Relaxed point defects in TaAu2 (Immm)

Each is one defect in a periodic cell, named by the atoms that it adds and removes. Nearby atoms may have rearranged, and its site needn't be the most stable one. Unless it was free, the lattice is the bulk crystal's, which may come from another functional.

One Ta vacancy (Au32Ta15), relaxed in r2SCAN:
47
Lattice="5.8725 0 -8.2924 5.8725 0 8.2924 -5.8725 -8.4466 0" pbc="T T T"
Au 1.46 -7.068 -6.253
Au 4.412 -1.378 -6.253
Au 0 -5.626 -4.163
Au 5.872 -2.82 -4.163
Ta 5.872 0 -4.21
Au 2.936 -5.616 -4.146
Au 2.936 -2.831 -4.146
Ta 2.936 0 -4.146
Au -1.465 -7.048 -2.092
Au 1.465 -7.048 -2.092
Ta -1.439 -4.207 -2.062
Ta 1.439 -4.207 -2.062
Ta 4.434 -4.239 -2.062
Ta 7.311 -4.239 -2.062
Au 4.407 -1.398 -2.092
Au 7.338 -1.398 -2.092
Au 4.412 -7.068 -2.04
Au 1.46 -1.378 -2.04
Au -2.959 -5.625 0
Au 0 -5.635 0
Au 2.959 -5.625 0
Au 5.872 -5.624 0
Au 0 -2.823 0
Au 2.913 -2.821 0
Au 5.872 -2.811 0
Au 8.832 -2.821 0
Ta 2.975 0 0
Ta 5.872 0 0
Ta 8.77 0 0
Au 4.412 -7.068 2.04
Au 1.46 -1.378 2.04
Au -1.465 -7.048 2.092
Au 1.465 -7.048 2.092
Ta -1.439 -4.207 2.062
Ta 1.439 -4.207 2.062
Ta 4.434 -4.239 2.062
Ta 7.311 -4.239 2.062
Au 4.407 -1.398 2.092
Au 7.338 -1.398 2.092
Au 2.936 -5.616 4.146
Au 2.936 -2.831 4.146
Ta 2.936 0 4.146
Au 0 -5.626 4.163
Au 5.872 -2.82 4.163
Ta 5.872 0 4.21
Au 1.46 -7.068 6.253
Au 4.412 -1.378 6.253

One Au vacancy (Au31Ta16), relaxed in r2SCAN:
47
Lattice="5.8725 0 -8.2924 5.8725 0 8.2924 -5.8725 -8.4466 0" pbc="T T T"
Au 1.425 -7.016 -6.252
Au 4.404 -1.382 -6.213
Ta 0 -8.435 -4.15
Au 0 -5.609 -4.146
Au 2.936 -5.635 -4.146
Au 2.936 -2.842 -4.146
Au 5.872 -2.825 -4.144
Ta 2.936 -0.005 -4.146
Au -1.481 -7.045 -2.064
Au 1.481 -7.045 -2.064
Ta -1.475 -4.224 -2.064
Ta 1.475 -4.224 -2.064
Ta 4.406 -4.232 -2.053
Ta 7.338 -4.232 -2.053
Au 1.469 -1.382 -2.079
Au 4.411 -1.395 -2.061
Au 7.334 -1.395 -2.061
Au 4.448 -7.016 -2.04
Ta -2.964 -8.43 0
Ta 0 -8.444 0
Ta 2.964 -8.43 0
Ta 5.872 -8.376 0
Au -3.058 -5.622 0
Au 0 -5.62 0
Au 3.058 -5.622 0
Au 5.872 -2.97 0
Au 0 -2.811 0
Au 2.939 -2.82 0
Au 8.806 -2.82 0
Au 4.448 -7.016 2.04
Au -1.481 -7.045 2.064
Au 1.481 -7.045 2.064
Ta -1.475 -4.224 2.064
Ta 1.475 -4.224 2.064
Ta 4.406 -4.232 2.053
Ta 7.338 -4.232 2.053
Au 1.469 -1.382 2.079
Au 4.411 -1.395 2.061
Au 7.334 -1.395 2.061
Ta 0 -8.435 4.15
Au 0 -5.609 4.146
Au 2.936 -5.635 4.146
Au 2.936 -2.842 4.146
Au 5.872 -2.825 4.144
Ta 2.936 -0.005 4.146
Au 4.404 -1.382 6.213
Au 1.425 -7.016 6.252
